Relaxed crystal structures

InGa2AlO6 (C2/c), relaxed in r2SCAN:
{"group": "C2/c", "cell": {"a": 9.428, "b": 8.991, "c": 5.25, "beta": 98.16}, "sites": [["In", "4e", 0, 0.0942, 0.25], ["Ga", "8f", 0.1839, 0.4078, 0.2956], ["Al", "4e", 0, 0.7224, 0.25], ["O", "8f", 0.1054, 0.2638, 0.0769], ["O", "8f", 0.1162, 0.102, 0.6391], ["O", "8f", 0.1315, 0.4135, 0.6269]]}

InGa2AlO6 (Pna21), relaxed in r2SCAN:
{"group": "Pna2_1", "cell": {"a": 5.197, "b": 8.684, "c": 9.579}, "sites": [["Ga", "4a", 0.1483, 0.1509, 0.581], ["In", "4a", 0.638, 0.0306, 0.793], ["Ga", "4a", 0.145, 0.1513, 0.0035], ["Al", "4a", 0.84, 0.1668, 0.3012], ["O", "4a", 1.0182, 0.3197, 0.4044], ["O", "4a", 0.5196, 0.4795, 0.43], ["O", "4a", 0.7157, 1.0092, 0.1917], ["O", "4a", 0.1619, 0.1681, 0.1953], ["O", "4a", 0.8232, 0.1835, 0.6579], ["O", "4a", 0.4702, 0.1799, 0.9393]]}

InGa2AlO6 (Pna21), relaxed in r2SCAN:
{"group": "Pna2_1", "cell": {"a": 5.052, "b": 8.845, "c": 9.547}, "sites": [["In", "4a", 0.1955, 0.1421, 0.575], ["Ga", "4a", 0.6773, 0.0252, 0.7911], ["Ga", "4a", 0.1767, 0.1547, -0.0086], ["Al", "4a", 0.8094, 0.1674, 0.2942], ["O", "4a", 0.9814, 0.3154, 0.4038], ["O", "4a", 0.504, 0.4915, 0.4115], ["O", "4a", 0.6418, 1.0196, 0.2013], ["O", "4a", 0.1368, 0.1652, 0.1876], ["O", "4a", 0.8231, 0.1583, 0.6655], ["O", "4a", 0.5216, 0.1646, 0.9316]]}
